Relaxed crystal structures

KMoS2 (P2/c), relaxed in r2SCAN:
{"group": "P2/c", "cell": {"a": 7.5, "b": 3.696, "c": 6.43, "beta": 106.18}, "sites": [["K", "2e", 0, 0.2291, 0.25], ["Mo", "2f", 0.5, 0.7797, 0.25], ["S", "4g", 0.3112, 0.2727, 0.0199]]}

MgVS2 (R-3m), relaxed in r2SCAN:
{"group": "R-3m", "cell": {"a": 3.613, "c": 17.893}, "sites": [["Mg", "3a", 0, 0, 0], ["V", "3b", 0, 0, 0.5], ["S", "6c", 0, 0, 0.2482]]}

MgTiS2 (R-3m), relaxed in r2SCAN:
{"group": "R-3m", "cell": {"a": 3.585, "c": 18.309}, "sites": [["Mg", "3a", 0, 0, 0], ["Ti", "3b", 0, 0, 0.5], ["S", "6c", 0, 0, 0.2501]]}

CaVS2 (R-3m), relaxed in r2SCAN:
{"group": "R-3m", "cell": {"a": 3.797, "c": 18.353}, "sites": [["Ca", "3a", 0, 0, 0], ["V", "3b", 0, 0, 0.5], ["S", "6c", 0, 0, 0.2401]]}

ZnVS2 (R-3m), relaxed in r2SCAN:
{"group": "R-3m", "cell": {"a": 3.531, "c": 18.007}, "sites": [["Zn", "3a", 0, 0, 0], ["V", "3b", 0, 0, 0.5], ["S", "6c", 0, 0, 0.2503]]}

SrNbS2 (C2/c), relaxed in r2SCAN:
{"group": "C2/c", "cell": {"a": 12.942, "b": 3.937, "c": 6.826, "beta": 100.47}, "sites": [["Sr", "4c", 0.25, 0.25, 0], ["Nb", "4e", 0, 0.2165, 0.25], ["S", "8f", 0.106, 0.2685, 0.6176]]}

SrNbS2 (R-3m), relaxed in r2SCAN:
{"group": "R-3m", "cell": {"a": 4.089, "c": 18.343}, "sites": [["Sr", "3a", 0, 0, 0], ["Nb", "3b", 0, 0, 0.5], ["S", "6c", 0, 0, 0.2357]]}

BaNbS2 (P2/c), relaxed in r2SCAN:
{"group": "P2/c", "cell": {"a": 7.009, "b": 4.034, "c": 6.953, "beta": 109.27}, "sites": [["Ba", "2e", 0, 0.2352, 0.25], ["Nb", "2f", 0.5, 0.7825, 0.25], ["S", "4g", 0.3054, 0.2724, 0.0173]]}

LiVS2 (R-3m), relaxed in r2SCAN:
{"group": "R-3m", "cell": {"a": 3.475, "c": 18.237}, "sites": [["Li", "3a", 0, 0, 0], ["V", "3b", 0, 0, 0.5], ["S", "6c", 0, 0, 0.2435]]}

MgMnS2 (R-3m), relaxed in r2SCAN:
{"group": "R-3m", "cell": {"a": 3.683, "c": 18.015}, "sites": [["Mg", "3a", 0, 0, 0], ["Mn", "3b", 0, 0, 0.5], ["S", "6c", 0, 0, 0.2498]]}

MgVS2 (R-3m), relaxed in HSE06:
{"group": "R-3m", "cell": {"a": 3.625, "c": 17.848}, "sites": [["Mg", "3a", 0, 0, 0], ["V", "3b", 0, 0, 0.5], ["S", "6c", 0, 0, 0.2485]]}
